Relaxed structures: Sr3AsBr3

In Sr3AsBr3, every As atom was replaced by P, Sb or Bi. Each began in the structure of Sr3AsBr3, and the atoms and the lattice relaxed within its symmetry.

Sr3AsBr3 (Pm-3m), relaxed in PBEsol (VASP):
{"group": "Pm-3m", "cell": {"a": 6.185}, "sites": [["As", "1b", 0.5, 0.5, 0.5], ["Br", "3d", 0, 0, 0.5], ["Sr", "3c", 0, 0.5, 0.5]]}

Sr3PBr3 (Pm-3m), relaxed in r2SCAN (VASP):
{"group": "Pm-3m", "cell": {"a": 6.201}, "sites": [["Br", "3d", 0, 0, 0.5], ["P", "1b", 0.5, 0.5, 0.5], ["Sr", "3c", 0, 0.5, 0.5]]}

Sr3PBr3 (Pm-3m), relaxed in PBEsol (VASP):
{"group": "Pm-3m", "cell": {"a": 6.128}, "sites": [["Br", "3d", 0, 0, 0.5], ["P", "1b", 0.5, 0.5, 0.5], ["Sr", "3c", 0, 0.5, 0.5]]}

Sr3SbBr3 (Pm-3m), relaxed in r2SCAN (VASP):
{"group": "Pm-3m", "cell": {"a": 6.434}, "sites": [["Br", "3d", 0, 0, 0.5], ["Sb", "1b", 0.5, 0.5, 0.5], ["Sr", "3c", 0, 0.5, 0.5]]}

Sr3SbBr3 (Pm-3m), relaxed in PBEsol (VASP):
{"group": "Pm-3m", "cell": {"a": 6.354}, "sites": [["Br", "3d", 0, 0, 0.5], ["Sb", "1b", 0.5, 0.5, 0.5], ["Sr", "3c", 0, 0.5, 0.5]]}

Sr3BiBr3 (Pm-3m), relaxed in r2SCAN (VASP):
{"group": "Pm-3m", "cell": {"a": 6.478}, "sites": [["Bi", "1b", 0.5, 0.5, 0.5], ["Br", "3d", 0, 0, 0.5], ["Sr", "3c", 0, 0.5, 0.5]]}

Sr3BiBr3 (Pm-3m), relaxed in PBEsol (VASP):
{"group": "Pm-3m", "cell": {"a": 6.4}, "sites": [["Bi", "1b", 0.5, 0.5, 0.5], ["Br", "3d", 0, 0, 0.5], ["Sr", "3c", 0, 0.5, 0.5]]}

Sr3SbBr3 (Pm-3m), held on the lattice of Sr3AsBr3, relaxed in r2SCAN (VASP):
{"group": "Pm-3m", "cell": {"a": 6.257}, "sites": [["Br", "3d", 0, 0, 0.5], ["Sb", "1b", 0.5, 0.5, 0.5], ["Sr", "3c", 0, 0.5, 0.5]]}

Sr3SbBr3 (Pm-3m), held on the lattice of Sr3AsBr3, relaxed in PBEsol (VASP):
{"group": "Pm-3m", "cell": {"a": 6.185}, "sites": [["Br", "3d", 0, 0, 0.5], ["Sb", "1b", 0.5, 0.5, 0.5], ["Sr", "3c", 0, 0.5, 0.5]]}
